Relaxed structures: Im-3m Li(110) on Cmcm ZrSi2(021)

11 cells of Li(110) on 3 of ZrSi2(021), with [1-12] along [1-12]; the film is strained by +0.7% and −3.5% in the plane and +1.4% along its normal. The learned potential PET-MAD placed the film on the substrate, for up to three pairs of terminations. DFT then relaxed up to 6 Å on each side of the interface, with the rest of the substrate held and the rest of the film rigid, and the same atoms of each slab alone.

The interface (Li55Si48Zr24), relaxed in r2SCAN+rVV10:
127
Lattice="-1.841 8.2624 0 -11.0461 0 0 0 0 38.4" pbc="T T F"
Si -9.202 4.925 7.416
Si -5.52 4.925 7.416
Si -1.838 4.925 7.416
Si -9.203 1.079 7.889
Si -5.52 1.079 7.889
Si -1.838 1.079 7.889
Zr -11.044 6.698 8.491
Zr -7.362 6.698 8.491
Zr -3.68 6.698 8.491
Zr -11.047 3.138 8.65
Zr -7.365 3.138 8.65
Zr -3.683 3.138 8.65
Si -11.043 0.389 9.356
Si -7.361 0.389 9.356
Si -3.679 0.389 9.356
Si -9.204 5.122 9.739
Si -5.522 5.122 9.739
Si -1.84 5.122 9.739
Si -9.206 2.916 10.666
Si -5.524 2.916 10.666
Si -1.842 2.916 10.666
Si -11.046 7.768 11.092
Si -7.364 7.768 11.092
Si -3.682 7.768 11.092
Zr -11.046 5.053 11.753
Zr -7.364 5.053 11.753
Zr -3.682 5.053 11.753
Zr -11.047 1.437 12.018
Zr -7.365 1.437 12.018
Zr -3.683 1.437 12.018
Si -9.205 6.973 12.689
Si -5.523 6.973 12.689
Si -1.841 6.973 12.689
Si -9.205 3.534 13.031
Si -5.523 3.534 13.031
Si -1.841 3.534 13.031
Si -9.205 1.34 13.989
Si -5.523 1.34 13.989
Si -1.841 1.34 13.989
Si -11.046 6.163 14.332
Si -7.364 6.163 14.332
Si -3.682 6.163 14.332
Zr -11.043 3.415 15.019
Zr -7.364 3.415 15.011
Zr -3.677 3.414 15.018
Zr -9.21 8.097 15.293
Zr -5.527 8.092 15.283
Zr -1.841 8.089 15.287
Si -5.52 5.347 15.92
Si -1.837 5.346 15.95
Si -9.207 5.353 15.927
Si -1.834 1.921 16.346
Si -9.204 1.938 16.352
Si -5.52 1.951 16.355
Si -11.059 8.038 17.308
Si -3.679 8.006 17.283
Si -7.361 8.056 17.299
Si -11.042 4.487 17.707
Si -7.376 4.5 17.653
Si -3.678 4.479 17.706
Zr -11.059 1.728 18.349
Zr -7.37 1.742 18.379
Zr -3.655 1.731 18.352
Zr -9.2 6.49 18.414
Zr -5.546 6.462 18.399
Zr -1.839 6.439 18.462
Si -9.164 3.804 19.191
Si -5.588 3.783 19.174
Si -1.83 3.772 19.241
Si -3.67 8.173 19.625
Si -11.055 8.219 19.671
Si -7.337 8.238 19.665
Li -3.956 5.221 20.591
Li -10.665 5.378 20.739
Li -7.444 5.825 20.829
Li -1.839 1.957 21.083
Li -4.963 2.133 21.122
Li -9.822 2.169 21.126
Li -7.37 3.26 21.184
Li -7.386 0.112 21.385
Li -1.846 7.717 21.386
Li -5.423 7.859 21.355
Li -1.823 4.495 21.769
Li -5.835 5.034 23.495
Li -8.789 4.251 23.625
Li -1.061 0.697 23.748
Li -3.462 2.886 23.746
Li -11.224 6.501 23.685
Li -9.188 1.172 23.766
Li -6.387 1.948 23.819
Li -3.097 6.031 23.818
Li -8.307 7.135 23.764
Li -11.514 3.49 23.893
Li -5.661 8.171 23.983
Li -7.909 0.135 26.212
Li -5.064 0.886 26.212
Li -2.218 1.637 26.212
Li -10.419 2.389 26.212
Li -7.574 3.14 26.212
Li -4.729 3.891 26.212
Li -1.884 4.642 26.212
Li -10.085 5.393 26.212
Li -7.239 6.144 26.212
Li -4.394 6.895 26.212
Li -12.595 7.646 26.212
Li -0.964 0.512 28.653
Li -9.165 1.263 28.653
Li -6.32 2.014 28.653
Li -3.475 2.765 28.653
Li -11.676 3.516 28.653
Li -8.831 4.267 28.653
Li -5.985 5.018 28.653
Li -3.14 5.769 28.653
Li -11.341 6.521 28.653
Li -8.496 7.272 28.653
Li -5.651 8.023 28.653
Li -7.908 0.145 31.041
Li -5.063 0.896 31.041
Li -2.218 1.647 31.041
Li -10.418 2.398 31.041
Li -7.573 3.15 31.041
Li -4.728 3.901 31.041
Li -1.883 4.652 31.041
Li -10.084 5.403 31.041
Li -7.239 6.154 31.041
Li -4.393 6.905 31.041
Li -12.594 7.656 31.041

The strained slab of Im-3m Li(110) alone (Li55), relaxed in r2SCAN+rVV10:
55
Lattice="-1.841 8.2624 0 -11.0461 0 0 0 0 23.04" pbc="T T F"
Li -7.691 0.382 6.691
Li -4.845 1.104 6.691
Li -2.002 1.858 6.722
Li -10.199 2.634 6.711
Li -7.363 3.372 6.698
Li -4.512 4.104 6.718
Li -9.868 5.643 6.673
Li -7.016 6.36 6.695
Li -4.173 7.114 6.7
Li -12.376 7.881 6.7
Li -1.672 4.866 6.759
Li -0.861 0.599 9.102
Li -9.068 1.361 9.091
Li -6.225 2.119 9.092
Li -3.383 2.865 9.11
Li -11.587 3.598 9.117
Li -8.748 4.374 9.087
Li -5.906 5.125 9.103
Li -3.07 5.867 9.12
Li -11.255 6.614 9.095
Li -8.4 7.373 9.085
Li -5.55 8.129 9.094
Li -7.923 0.135 11.538
Li -5.078 0.886 11.538
Li -2.233 1.637 11.538
Li -10.434 2.389 11.538
Li -7.589 3.14 11.538
Li -4.743 3.891 11.538
Li -1.898 4.642 11.538
Li -10.099 5.393 11.538
Li -7.254 6.144 11.538
Li -4.409 6.895 11.538
Li -12.61 7.646 11.538
Li -0.979 0.512 13.978
Li -9.18 1.263 13.978
Li -6.335 2.014 13.978
Li -3.489 2.765 13.978
Li -11.69 3.516 13.978
Li -8.845 4.267 13.978
Li -6 5.018 13.978
Li -3.155 5.769 13.978
Li -11.356 6.521 13.978
Li -8.51 7.272 13.978
Li -5.665 8.023 13.978
Li -7.923 0.145 16.366
Li -5.077 0.896 16.366
Li -2.232 1.647 16.366
Li -10.433 2.398 16.366
Li -7.588 3.15 16.366
Li -4.743 3.901 16.366
Li -1.897 4.652 16.366
Li -10.098 5.403 16.366
Li -7.253 6.154 16.366
Li -4.408 6.905 16.366
Li -12.609 7.656 16.366
